Relaxed structures from a DFT study of interstitial H in amorphous Ga2O3

They can include metastable forms and reference structures, such as a clean host or a free molecule. Learned potentials proposed many of the starting structures, and made any amorphous part.

A periodic cell (Ga72HO108, charge -1), relaxed in r2SCAN:
181
Lattice="12.9124 0 0 0 12.9124 0 0 0 12.9124" pbc="T T T"
Ga 10.22 6.514 0.019
Ga 4.428 5.093 0.057
O 4.113 6.941 0.264
O 4.242 3.203 0.426
Ga 7.693 1.909 0.623
Ga 0.354 3.311 0.67
O 0.408 8.86 0.749
O 11.395 3.34 0.943
O 7.451 10.19 0.95
O 0.99 1.634 0.97
Ga 8.234 11.839 0.972
O 9.223 5.152 1.075
O 6.997 0.266 1.184
Ga 0.91 10.552 1.242
Ga 0.43 6.434 1.34
O 2.727 10.95 1.266
Ga 7.432 5.02 1.42
O 11.485 6.245 1.353
Ga 10.884 0.32 1.581
O 0.176 12.238 1.582
O 9.294 1.4 1.683
O 6.869 3.268 1.722
O 1.097 4.659 1.687
Ga 4.15 9.821 1.697
O 9.948 11.606 1.748
Ga 3.654 12.537 1.712
O 4.4 5.119 2.031
Ga 5.016 3.186 2.121
O 5.64 8.76 2.146
Ga 10.691 4.601 2.186
Ga 4.744 7.065 2.183
O 4.74 1.225 2.312
O 3.173 8.303 2.316
O 6.841 6.399 2.447
O 5.025 11.438 2.417
Ga 0.706 0.833 2.74
Ga 6.304 0.067 2.904
O 11.73 1.03 3.026
Ga 6.895 9.864 2.958
O 2.518 0.11 3.124
O 0.508 7.137 3.071
O 0.983 10.153 3.185
O 7.689 11.623 3.207
O 9.491 3.654 3.325
Ga 8.956 1.911 3.43
Ga 1.742 8.492 3.404
Ga 0.819 4.268 3.496
Ga 9.466 10.969 3.461
O 11.983 4.855 3.585
O 1.251 2.501 3.704
O 8.648 9.31 3.669
O 4.265 3.197 3.834
O 7.212 1.508 3.885
Ga 3.779 1.346 4.02
O 9.812 6.367 3.983
Ga 11.771 6.759 4.042
O 4.728 6.654 4.08
Ga 6.549 6.357 4.247
Ga 3.9 4.981 4.255
O 11.163 8.55 4.375
Ga 1.574 11.42 4.438
O 2.062 5.213 4.504
O 10.887 11.377 4.537
O 5.286 0.142 4.617
O 0.531 0.034 4.678
Ga 9.119 4.786 4.695
O 5.994 10.034 4.735
O 9.767 1.035 4.823
O 7.256 4.743 4.806
Ga 11.526 0.344 4.896
Ga 9.29 7.963 4.856
O 3.192 10.642 4.976
O 2.154 8.072 5.185
Ga 4.835 11.378 5.222
O 7.371 7.579 5.33
Ga 11.777 9.957 5.364
Ga 1.188 1.83 5.484
O 2.938 1.124 5.628
Ga 6.609 1.243 5.648
O 12.26 1.993 5.741
O 12.502 6.432 5.777
Ga 1.42 6.496 5.77
O 0.58 10.492 5.776
O 4.787 4.928 5.972
Ga 6.351 8.881 6.149
O 10.066 4.425 6.183
Ga 6.366 3.908 6.298
O 7.938 2.655 6.424
Ga 2.898 9.304 6.419
O 5.345 2.301 6.505
O 7.708 0.032 6.562
Ga 9.299 1.006 6.603
O 9.931 7.401 6.553
O 1.812 2.981 6.85
O 4.608 8.623 6.911
O 10.883 12.813 6.879
Ga 11.145 5.785 7.015
O 5.175 11.8 7.039
O 7.564 9.864 7.145
Ga 3.523 2.094 7.201
O 11.641 9.737 7.238
O 2.21 5.789 7.267
Ga 11.838 2.672 7.352
Ga 3.98 5.353 7.532
Ga 6.947 11.571 7.509
Ga 8.881 3.937 7.65
O 7.224 4.921 7.624
Ga 0.624 10.216 7.639
O 2.499 10.764 7.584
O 12.374 4.395 7.661
O 1.479 8.5 7.759
O 10.04 2.258 7.878
Ga 10.777 8.281 7.939
Ga 1.278 4.348 8.067
O 3.252 0.657 8.375
O 3.823 3.695 8.351
O 9.949 5.397 8.435
H 11.837 7.159 8.364
Ga 3.871 11.57 8.5
Ga 11.762 12.799 8.485
O 12.602 1.561 8.654
O 4.84 6.389 8.732
O 6.724 8.019 8.786
Ga 4.885 8.487 8.835
Ga 6.657 6.075 8.934
O 0.027 11.428 8.999
Ga 7.901 9.463 9.103
O 7.745 11.423 9.137
O 9.643 8.737 9.295
O 5.007 10.273 9.264
Ga 1.735 7.814 9.439
Ga 9.706 1.815 9.742
O 1.45 3.532 9.68
O 8.711 3.524 9.653
O 1.151 6.136 9.686
O 10.478 0.054 9.826
O 7.914 1.177 9.945
Ga 2.596 0.784 10.102
Ga 4.199 3.71 10.149
Ga 9.443 5.21 10.122
O 5.991 4.017 10.196
O 3.449 8.159 10.167
O 7.855 6.112 10.334
O 3.22 11.948 10.315
Ga 0.059 2.485 10.372
O 0.63 8.932 10.518
Ga 0.001 10.66 10.706
Ga 7.534 12.424 10.676
O 3.811 2.005 10.778
O 11.105 2.572 10.771
Ga 7.256 2.822 10.755
O 0.987 0.98 11.032
O 8.193 9.766 11.034
Ga 1.498 5.083 11.133
Ga 9.853 8.937 11.196
O 11.092 10.508 11.24
O 3.385 4.899 11.36
Ga 10.482 12.217 11.522
O 10.444 5.157 11.61
O 6.085 8.172 11.582
O 6.153 11.573 11.572
Ga 4.301 11.485 11.694
O 11.184 7.803 11.82
Ga 4.231 8.145 11.835
O 0.377 3.774 11.853
Ga 7.243 6.798 11.936
O 6.402 1.758 12.065
Ga 0.063 8.079 12.065
O 8.763 12.355 12.11
O 8.658 2.84 12.223
Ga 6.74 9.84 12.206
O 0.803 11.363 12.157
Ga 10.405 3.417 12.294
Ga 4.623 1.688 12.398
O 0.966 6.498 12.468
O 8.787 7.594 12.504
O 4.458 9.853 12.606
Ga 0.446 0.188 12.732
O 11.436 0.385 12.69
O 3.888 0.056 12.819
O 6.4 5.396 12.787

A periodic cell (Ga72HO108, charge -1), relaxed in HSE06:
181
Lattice="12.9124 0 0 0 12.9124 0 0 0 12.9124" pbc="T T T"
Ga 4.444 5.098 0.024
Ga 10.215 6.515 0.01
O 4.126 6.951 0.233
O 4.263 3.194 0.399
Ga 7.693 1.911 0.636
Ga 0.339 3.316 0.669
O 0.401 8.887 0.747
O 11.383 3.361 0.935
O 0.962 1.64 0.968
O 7.455 10.186 0.95
Ga 8.237 11.832 0.985
O 9.214 5.167 1.078
O 7.02 0.266 1.203
Ga 0.923 10.559 1.247
O 11.471 6.247 1.349
O 2.736 10.953 1.291
Ga 7.421 5.034 1.403
Ga 0.412 6.413 1.352
Ga 10.877 0.318 1.585
O 0.194 12.238 1.582
O 9.302 1.405 1.697
O 6.867 3.281 1.711
O 1.077 4.649 1.702
Ga 4.151 9.815 1.696
Ga 3.671 12.538 1.719
O 9.947 11.605 1.76
O 4.424 5.122 1.958
Ga 5.009 3.212 2.1
Ga 10.677 4.613 2.186
Ga 4.738 7.049 2.162
O 5.631 8.758 2.163
O 4.764 1.24 2.316
O 3.177 8.292 2.316
O 6.835 6.401 2.442
O 5.033 11.44 2.423
Ga 0.714 0.832 2.734
Ga 6.313 0.074 2.913
O 11.735 1.006 3.027
Ga 6.887 9.868 2.96
O 2.532 0.151 3.102
O 0.497 7.139 3.069
O 0.996 10.141 3.19
O 7.693 11.615 3.206
O 9.491 3.659 3.332
Ga 8.97 1.913 3.443
Ga 1.745 8.478 3.4
Ga 0.803 4.269 3.509
Ga 9.464 10.958 3.463
O 11.974 4.869 3.58
O 1.221 2.505 3.714
O 8.641 9.309 3.676
O 4.241 3.219 3.808
O 7.232 1.502 3.897
Ga 3.793 1.357 4.008
O 9.807 6.369 3.988
O 4.715 6.605 4.057
Ga 11.766 6.764 4.051
Ga 6.538 6.361 4.235
Ga 3.879 4.966 4.321
O 11.153 8.549 4.389
Ga 1.563 11.398 4.448
O 2.042 5.212 4.526
O 10.875 11.372 4.548
O 5.296 0.154 4.617
O 0.545 0.02 4.664
Ga 9.109 4.79 4.696
O 5.988 10.051 4.732
O 9.782 1.042 4.838
O 7.249 4.761 4.813
Ga 11.536 0.334 4.887
Ga 9.279 7.958 4.854
O 3.189 10.657 4.984
O 2.15 8.072 5.192
Ga 4.832 11.396 5.217
O 7.35 7.588 5.321
Ga 11.764 9.955 5.375
Ga 1.197 1.812 5.476
O 2.95 1.134 5.614
Ga 6.623 1.26 5.656
O 12.274 1.948 5.761
O 12.495 6.434 5.782
Ga 1.411 6.505 5.793
O 0.567 10.485 5.781
O 4.776 4.929 6.006
Ga 6.355 8.906 6.14
O 10.052 4.425 6.18
Ga 6.367 3.918 6.304
O 7.919 2.673 6.426
Ga 2.901 9.312 6.415
O 5.341 2.311 6.496
O 9.918 7.394 6.55
O 7.706 0.05 6.583
Ga 9.319 0.965 6.612
O 1.819 2.954 6.85
O 4.613 8.646 6.903
O 10.888 12.79 6.896
Ga 11.138 5.77 7.013
O 5.172 11.817 7.03
O 7.566 9.89 7.132
Ga 3.53 2.081 7.2
O 11.645 9.719 7.24
O 2.201 5.767 7.278
Ga 11.829 2.65 7.352
Ga 6.934 11.582 7.513
Ga 8.876 3.923 7.645
O 12.372 4.372 7.63
O 7.23 4.931 7.623
Ga 3.972 5.346 7.571
Ga 0.624 10.21 7.641
O 2.494 10.765 7.58
O 1.489 8.507 7.771
O 10.031 2.239 7.872
Ga 10.774 8.268 7.926
Ga 1.272 4.312 8.041
H 11.829 7.133 8.348
O 3.248 0.653 8.381
O 3.811 3.685 8.367
O 9.952 5.372 8.436
Ga 3.862 11.584 8.49
Ga 11.764 12.791 8.5
O 12.586 1.559 8.666
O 4.869 6.414 8.706
O 6.732 8.069 8.768
Ga 4.887 8.519 8.82
Ga 6.693 6.159 8.861
O 0.024 11.415 9.001
Ga 7.926 9.492 9.091
O 7.738 11.43 9.137
O 5.007 10.299 9.237
O 9.653 8.74 9.285
Ga 1.745 7.835 9.456
O 8.705 3.506 9.648
Ga 9.713 1.81 9.745
O 1.416 3.557 9.677
O 1.149 6.175 9.721
O 10.486 0.053 9.841
O 7.932 1.16 9.959
Ga 2.592 0.767 10.112
Ga 9.414 5.195 10.112
Ga 4.195 3.678 10.162
O 5.976 3.947 10.234
O 3.472 8.172 10.153
O 7.837 6.116 10.297
O 3.231 11.945 10.319
Ga 0.055 2.49 10.379
O 0.648 8.941 10.543
Ga 0.012 10.661 10.714
Ga 7.541 12.416 10.689
O 3.798 1.981 10.789
O 11.101 2.572 10.78
Ga 7.257 2.787 10.765
O 0.984 0.987 11.031
O 8.221 9.773 11.022
Ga 1.494 5.092 11.132
Ga 9.873 8.935 11.183
O 11.103 10.508 11.235
O 3.379 4.886 11.35
Ga 10.483 12.207 11.529
O 10.408 5.157 11.602
O 6.099 8.197 11.577
O 6.16 11.552 11.567
Ga 4.308 11.482 11.7
O 11.192 7.805 11.825
Ga 4.246 8.165 11.824
O 0.383 3.778 11.856
Ga 7.245 6.808 11.903
O 6.417 1.711 12.073
Ga 0.069 8.079 12.08
O 8.768 12.331 12.118
O 8.652 2.833 12.229
Ga 6.778 9.842 12.197
O 0.809 11.381 12.152
Ga 10.391 3.424 12.291
Ga 4.638 1.674 12.396
O 0.958 6.499 12.493
O 8.792 7.591 12.469
O 4.433 9.856 12.608
Ga 0.439 0.191 12.735
O 11.432 0.366 12.701
O 3.91 0.044 12.828
O 6.413 5.416 12.764

A periodic cell (Ga72HO108, charge +1), relaxed in r2SCAN:
181
Lattice="12.9124 0 0 0 12.9124 0 0 0 12.9124" pbc="T T T"
Ga 10.235 6.538 0.021
O 4.667 3.133 0.233
O 4.152 6.899 0.196
Ga 0.317 3.327 0.638
O 0.359 8.82 0.841
O 0.922 1.636 0.939
Ga 7.888 1.998 0.858
O 11.373 3.423 0.898
O 9.255 5.098 1.048
O 7.426 10.221 0.983
Ga 8.201 11.883 0.973
O 7.015 0.408 1.126
Ga 0.89 10.528 1.305
Ga 7.447 5.114 1.378
O 11.46 6.291 1.394
Ga 0.396 6.499 1.414
O 2.695 10.963 1.401
Ga 10.959 0.254 1.589
O 0.147 12.222 1.61
O 1.048 4.684 1.675
Ga 4.09 9.795 1.684
O 9.941 11.602 1.714
Ga 3.673 12.558 1.71
O 9.409 1.44 1.789
O 6.967 3.352 1.774
O 4.491 5.051 1.851
Ga 5.082 3.209 2.074
Ga 4.709 7.03 2.097
Ga 10.684 4.615 2.244
O 3.104 8.233 2.244
O 5.563 8.781 2.193
O 4.795 1.288 2.295
O 6.83 6.49 2.379
O 5.066 11.483 2.39
Ga 0.746 0.857 2.723
Ga 6.314 0.128 2.883
Ga 6.832 9.938 2.93
O 2.554 0.262 3.045
O 11.757 1.021 3.039
O 7.705 11.685 3.136
O 0.492 7.123 3.159
O 0.943 10.102 3.241
Ga 1.753 8.462 3.417
Ga 9.463 10.951 3.416
O 9.565 3.643 3.476
Ga 0.814 4.301 3.498
Ga 9.051 1.893 3.565
O 11.977 4.875 3.634
O 8.596 9.333 3.643
O 1.215 2.534 3.715
O 4.279 3.256 3.806
O 7.274 1.508 3.877
Ga 3.791 1.409 3.99
O 9.78 6.335 3.996
O 4.672 6.585 3.98
Ga 11.739 6.76 4.085
Ga 6.508 6.455 4.178
Ga 3.854 4.968 4.361
O 11.108 8.522 4.388
Ga 1.496 11.324 4.528
O 10.889 11.309 4.52
O 5.298 0.213 4.613
O 2.026 5.236 4.554
O 0.584 12.906 4.639
O 5.997 10.135 4.747
Ga 11.598 0.25 4.825
Ga 9.061 4.806 4.788
O 7.205 4.858 4.771
Ga 9.225 7.966 4.801
O 9.817 0.892 4.891
O 3.176 10.673 4.993
O 2.178 8.086 5.207
Ga 4.811 11.463 5.207
O 7.308 7.654 5.308
Ga 11.705 9.889 5.441
Ga 1.207 1.836 5.472
O 2.947 1.145 5.604
Ga 6.632 1.317 5.642
O 12.28 1.864 5.774
Ga 1.422 6.544 5.837
O 12.491 6.442 5.851
O 0.488 10.466 5.865
O 4.74 4.996 6.032
O 7.825 2.768 6.231
Ga 6.311 3.994 6.241
Ga 6.387 9.002 6.169
O 9.945 4.516 6.399
Ga 2.973 9.303 6.392
O 5.318 2.347 6.527
O 9.793 7.357 6.506
O 7.666 0.076 6.62
Ga 9.43 0.557 6.647
O 1.823 3.008 6.83
O 4.648 8.623 6.9
O 10.983 12.497 6.916
Ga 11.212 5.728 7.016
O 5.078 11.84 7.047
Ga 3.519 2.081 7.193
O 7.539 10.02 7.22
Ga 11.798 2.563 7.343
O 2.216 5.776 7.302
O 11.649 9.431 7.291
Ga 8.729 3.664 7.579
O 7.25 4.918 7.613
Ga 3.985 5.371 7.63
O 2.467 10.608 7.637
Ga 6.819 11.682 7.606
O 9.98 2.036 7.721
O 12.331 4.284 7.731
Ga 0.592 10.022 7.691
O 1.406 8.316 7.777
Ga 10.445 8.22 7.954
Ga 1.272 4.342 8.068
O 3.196 0.635 8.355
O 3.769 3.716 8.439
Ga 3.809 11.531 8.502
Ga 11.793 12.651 8.543
O 12.445 1.498 8.725
O 4.949 6.401 8.75
O 10.841 6.46 8.707
Ga 6.804 6.235 8.794
O 6.748 8.133 8.767
Ga 4.876 8.481 8.827
O 0.046 11.291 9.027
Ga 7.812 9.662 9.204
O 9.562 8.936 9.326
O 4.972 10.26 9.272
O 7.544 11.627 9.271
O 9.246 3.815 9.352
O 1.395 3.107 9.487
Ga 1.717 7.677 9.45
Ga 9.876 1.829 9.66
O 1.264 5.902 9.708
O 10.496 0.01 9.833
O 8.11 1.384 9.832
Ga 9.77 5.513 9.899
Ga 2.546 0.734 10.076
H 2.104 3.214 10.132
O 3.432 8.074 10.134
Ga 4.364 3.684 10.172
O 6.131 3.981 10.24
O 8.049 6.211 10.164
O 3.178 11.918 10.304
Ga 12.866 2.347 10.466
O 0.643 8.848 10.536
O 3.624 2.075 10.797
Ga 7.28 2.73 10.796
Ga 0.01 10.599 10.752
Ga 7.315 12.691 10.817
O 11.077 2.547 10.908
O 0.933 0.868 11.033
O 8.201 9.842 11.097
Ga 9.845 8.983 11.23
O 3.441 4.861 11.349
O 11.094 10.505 11.296
Ga 1.581 5.239 11.379
O 6.29 1.289 11.511
Ga 10.402 12.2 11.527
O 10.441 5.22 11.569
O 6.104 8.197 11.558
O 6.074 11.493 11.65
Ga 4.237 11.408 11.692
O 0.565 3.733 11.787
Ga 7.329 6.831 11.78
O 11.185 7.812 11.804
Ga 4.24 8.125 11.796
Ga 0.035 8.126 12.12
O 8.696 12.444 12.114
O 8.531 2.856 12.245
Ga 6.754 9.844 12.237
O 0.824 11.274 12.214
Ga 4.65 1.551 12.277
Ga 10.279 3.538 12.309
O 0.977 6.558 12.539
O 8.806 7.625 12.497
O 4.276 9.79 12.613
Ga 0.428 0.119 12.748
O 11.428 0.326 12.685
O 6.529 5.434 12.672
O 3.817 0.012 12.798
Ga 4.602 5.069 12.872

A periodic cell (Ga72HO108, charge +1), relaxed in HSE06:
181
Lattice="12.9124 0 0 0 12.9124 0 0 0 12.9124" pbc="T T T"
Ga 10.245 6.543 0.017
O 4.686 3.131 0.229
O 4.171 6.909 0.206
Ga 0.295 3.331 0.633
O 0.373 8.875 0.814
O 0.898 1.647 0.937
Ga 7.917 2.01 0.885
O 11.353 3.435 0.888
O 7.448 10.225 1.002
Ga 8.22 11.887 0.994
O 7.049 0.416 1.143
O 9.241 5.135 1.067
Ga 0.901 10.555 1.301
Ga 7.436 5.125 1.38
O 11.457 6.285 1.396
Ga 0.394 6.434 1.412
O 2.704 10.975 1.436
Ga 10.974 0.239 1.6
O 0.142 12.235 1.607
O 1.035 4.646 1.698
Ga 4.092 9.793 1.702
O 9.952 11.597 1.737
Ga 3.69 12.56 1.724
O 9.425 1.43 1.812
O 6.974 3.361 1.777
O 4.497 5.049 1.842
Ga 5.089 3.215 2.068
Ga 4.715 7.027 2.107
Ga 10.66 4.614 2.237
O 5.565 8.787 2.221
O 4.827 1.293 2.294
O 3.12 8.235 2.262
O 6.808 6.484 2.397
O 5.081 11.487 2.39
Ga 0.749 0.854 2.72
Ga 6.33 0.13 2.888
Ga 6.832 9.949 2.942
O 2.568 0.318 3.016
O 11.762 0.999 3.054
O 0.488 7.116 3.135
O 7.717 11.682 3.145
O 0.943 10.098 3.24
Ga 1.743 8.457 3.398
Ga 9.467 10.942 3.429
O 9.55 3.636 3.476
Ga 0.786 4.275 3.513
Ga 9.067 1.876 3.586
O 11.959 4.876 3.623
O 1.186 2.518 3.736
O 8.592 9.335 3.662
O 4.263 3.254 3.792
O 7.294 1.49 3.897
Ga 3.812 1.41 3.985
O 9.763 6.331 4.004
O 4.656 6.555 3.991
Ga 11.732 6.762 4.059
Ga 6.487 6.453 4.192
Ga 3.836 4.949 4.38
O 11.101 8.517 4.387
Ga 1.492 11.288 4.544
O 5.304 0.21 4.604
O 2.005 5.215 4.557
O 10.877 11.296 4.555
O 0.601 12.879 4.628
Ga 11.604 0.228 4.827
Ga 9.017 4.8 4.767
O 7.167 4.855 4.788
Ga 9.217 7.959 4.795
O 5.997 10.153 4.758
O 9.829 0.883 4.916
O 3.176 10.665 5
O 2.156 8.091 5.201
Ga 4.801 11.471 5.216
O 7.298 7.655 5.31
Ga 1.212 1.773 5.463
Ga 11.7 9.866 5.46
O 2.961 1.12 5.598
Ga 6.644 1.291 5.656
O 12.293 1.806 5.788
O 12.476 6.447 5.829
Ga 1.406 6.546 5.801
O 0.476 10.456 5.873
O 4.683 4.945 6.065
O 7.796 2.76 6.246
Ga 6.373 9.006 6.16
Ga 6.281 3.978 6.256
O 9.873 4.534 6.382
Ga 2.947 9.295 6.42
O 5.314 2.317 6.523
O 9.813 7.372 6.503
O 7.67 0.053 6.642
Ga 9.433 0.519 6.665
O 1.819 2.942 6.829
O 4.639 8.632 6.896
Ga 11.131 5.765 6.957
O 5.079 11.903 7.037
O 10.994 12.492 6.955
Ga 3.542 2.025 7.185
O 7.51 10.001 7.241
Ga 11.757 2.532 7.322
O 2.16 5.752 7.286
O 11.675 9.409 7.307
Ga 8.7 3.662 7.575
O 12.246 4.281 7.608
O 7.209 4.896 7.63
O 2.467 10.679 7.606
Ga 6.796 11.663 7.634
O 9.967 2.019 7.721
Ga 3.925 5.317 7.667
Ga 0.604 10.061 7.702
O 1.496 8.392 7.796
Ga 1.15 4.327 7.879
Ga 10.461 8.217 7.971
O 3.171 0.637 8.396
O 3.755 3.646 8.469
Ga 3.818 11.549 8.487
Ga 11.822 12.688 8.566
O 12.487 1.539 8.717
O 4.91 6.384 8.726
O 10.813 6.443 8.686
Ga 6.757 6.212 8.809
O 6.734 8.112 8.81
Ga 4.888 8.508 8.815
O 0.051 11.31 9.042
Ga 7.811 9.65 9.212
O 5.035 10.3 9.177
H 2.179 2.995 9.341
O 9.251 3.813 9.331
O 9.562 8.924 9.329
O 7.566 11.622 9.279
O 1.339 3.44 9.499
Ga 1.766 7.779 9.495
Ga 9.879 1.847 9.665
O 10.527 0.043 9.85
O 1.23 6.085 9.774
O 8.124 1.385 9.86
Ga 9.749 5.51 9.889
O 3.499 8.147 10.146
Ga 2.584 0.671 10.151
Ga 4.324 3.656 10.222
O 8.02 6.184 10.162
O 6.099 3.937 10.271
O 3.221 11.876 10.322
Ga 0.006 2.419 10.448
O 0.677 8.907 10.58
O 3.652 2.024 10.816
Ga 7.269 2.709 10.822
Ga 0.017 10.626 10.776
Ga 7.332 12.673 10.829
O 11.105 2.573 10.879
O 0.953 0.926 11.018
O 8.232 9.841 11.095
Ga 9.875 8.986 11.228
Ga 1.579 5.218 11.313
O 11.104 10.523 11.294
O 3.444 4.863 11.365
O 6.308 1.256 11.529
Ga 10.407 12.211 11.528
O 10.409 5.226 11.563
O 6.133 8.215 11.602
Ga 4.263 11.402 11.735
O 6.092 11.462 11.652
O 0.526 3.759 11.797
Ga 7.344 6.833 11.779
O 11.209 7.821 11.813
Ga 4.275 8.14 11.82
Ga 0.068 8.106 12.129
O 8.707 12.423 12.125
O 0.845 11.347 12.202
Ga 4.68 1.542 12.299
O 8.543 2.853 12.257
Ga 10.294 3.535 12.28
Ga 6.813 9.843 12.253
O 8.826 7.628 12.475
O 0.98 6.531 12.563
O 4.256 9.792 12.642
Ga 0.414 0.158 12.742
O 11.421 0.335 12.694
O 6.531 5.451 12.676
O 3.843 0.006 12.813
Ga 4.604 5.078 12.873

A periodic cell (Ga72HO108, charge +1), relaxed in r2SCAN:
181
Lattice="12.9124 0 0 0 12.9124 0 0 0 12.9124" pbc="T T T"
Ga 10.275 6.532 0.016
O 4.147 6.909 0.199
O 4.46 3.152 0.304
Ga 7.727 1.896 0.652
Ga 0.292 3.327 0.786
O 0.416 8.818 0.769
O 0.954 1.665 0.93
O 11.349 3.378 0.958
O 9.262 5.103 1.023
O 7.411 10.191 0.975
Ga 8.197 11.834 0.976
O 6.986 0.29 1.196
Ga 0.933 10.52 1.261
O 2.747 10.924 1.273
Ga 7.448 5.044 1.365
O 11.5 6.251 1.376
Ga 0.45 6.5 1.369
Ga 10.847 0.336 1.554
O 0.235 12.225 1.575
O 9.306 1.466 1.696
O 6.912 3.279 1.679
O 1.08 4.682 1.731
Ga 4.143 9.789 1.714
O 9.927 11.622 1.728
Ga 3.666 12.53 1.723
O 4.487 5.078 1.877
Ga 5.042 3.206 2.09
Ga 4.715 7.017 2.12
O 5.604 8.738 2.21
O 4.772 1.259 2.309
Ga 10.659 4.631 2.261
O 3.14 8.242 2.263
O 6.868 6.421 2.39
O 5.029 11.436 2.439
Ga 0.739 0.819 2.712
Ga 6.302 0.08 2.925
O 11.741 1.002 2.989
Ga 6.86 9.885 2.968
O 2.54 0.19 3.074
O 0.508 7.122 3.125
O 1 10.107 3.204
O 7.692 11.632 3.201
Ga 1.771 8.451 3.426
Ga 9.459 10.945 3.43
Ga 8.964 1.899 3.484
O 9.527 3.639 3.457
Ga 0.816 4.293 3.548
O 11.972 4.86 3.649
O 8.626 9.298 3.632
O 1.203 2.509 3.712
O 4.251 3.244 3.812
O 7.218 1.506 3.887
Ga 3.782 1.381 3.999
O 9.793 6.306 3.998
O 4.689 6.577 4.007
Ga 11.772 6.751 4.077
Ga 6.524 6.418 4.181
Ga 3.853 4.966 4.377
O 11.125 8.505 4.381
Ga 1.514 11.331 4.506
O 10.887 11.296 4.523
O 5.277 0.172 4.625
O 2.024 5.218 4.602
O 0.55 12.896 4.631
Ga 11.554 0.251 4.784
O 9.767 0.895 4.822
O 7.193 4.816 4.795
Ga 9.048 4.785 4.791
Ga 9.243 7.938 4.797
O 5.993 10.085 4.768
O 3.168 10.645 5.018
O 2.187 8.054 5.209
Ga 4.809 11.416 5.226
O 7.33 7.626 5.304
Ga 11.711 9.872 5.441
Ga 1.169 1.784 5.466
O 2.925 1.128 5.604
Ga 6.601 1.28 5.657
O 12.225 1.871 5.71
O 0.492 10.465 5.844
O 12.491 6.444 5.853
Ga 1.42 6.536 5.89
O 4.723 4.977 6.053
Ga 6.385 8.95 6.183
O 7.805 2.723 6.271
Ga 6.286 3.961 6.264
O 9.913 4.503 6.408
Ga 2.946 9.278 6.432
O 5.29 2.317 6.515
O 9.825 7.346 6.51
O 7.651 0.037 6.607
Ga 9.389 0.592 6.596
O 1.745 2.889 6.9
O 4.641 8.606 6.919
O 10.941 12.527 6.887
Ga 11.184 5.736 7
O 5.085 11.85 7.053
Ga 3.498 2.04 7.204
O 7.524 9.972 7.245
Ga 11.757 2.566 7.283
O 2.168 5.702 7.344
O 11.665 9.416 7.296
Ga 8.702 3.658 7.591
O 7.227 4.892 7.633
Ga 6.819 11.645 7.624
O 9.962 2.033 7.736
O 12.282 4.274 7.681
Ga 3.949 5.336 7.65
O 1.478 8.365 7.728
Ga 0.599 10.067 7.676
O 2.472 10.645 7.652
Ga 10.451 8.212 7.974
Ga 1.222 4.247 8.079
O 3.183 0.612 8.379
O 3.759 3.653 8.404
Ga 3.828 11.535 8.518
Ga 11.764 12.671 8.502
O 12.515 1.492 8.625
O 10.808 6.43 8.715
O 4.906 6.375 8.771
O 6.76 8.065 8.796
Ga 4.911 8.482 8.833
Ga 6.755 6.151 8.875
O 0.01 11.32 9.004
Ga 7.802 9.631 9.221
O 5.056 10.278 9.237
O 9.56 8.921 9.346
O 7.617 11.623 9.261
O 9.179 3.782 9.399
Ga 1.759 7.815 9.45
Ga 9.837 1.843 9.678
O 1.123 6.164 9.728
O 10.502 0.049 9.834
O 1.33 3.544 9.766
O 8.04 1.388 9.865
Ga 9.785 5.481 9.932
Ga 2.604 0.739 10.127
O 3.473 8.164 10.146
Ga 4.279 3.625 10.152
O 6.068 3.993 10.194
O 8.055 6.14 10.215
Ga 0.003 2.367 10.281
O 3.192 11.896 10.331
O 0.649 8.929 10.516
Ga 12.889 10.634 10.738
O 3.87 1.93 10.759
Ga 7.301 2.846 10.785
Ga 7.393 12.699 10.803
O 11.133 2.556 10.856
O 0.99 0.992 11.047
Ga 1.615 5.149 11.122
O 8.175 9.84 11.116
Ga 9.833 8.977 11.25
O 3.442 4.838 11.327
O 11.07 10.52 11.295
O 6.13 8.165 11.536
Ga 10.421 12.219 11.528
O 10.597 5.174 11.571
O 6.102 11.6 11.616
Ga 4.262 11.453 11.727
H 12.388 4.576 11.829
Ga 7.333 6.808 11.815
O 11.208 7.818 11.799
Ga 4.28 8.127 11.803
O 6.495 1.493 11.885
O 0.262 3.99 11.936
Ga 0.091 8.069 12.056
O 8.723 12.475 12.136
O 8.584 2.913 12.198
Ga 6.689 9.868 12.229
O 0.815 11.344 12.158
Ga 10.308 3.481 12.331
Ga 4.715 1.581 12.367
O 0.999 6.495 12.485
O 8.837 7.598 12.48
O 4.488 9.815 12.615
Ga 0.427 0.159 12.738
O 11.427 0.363 12.688
O 6.505 5.401 12.674
O 3.855 0.036 12.827
Ga 4.555 5.072 12.887
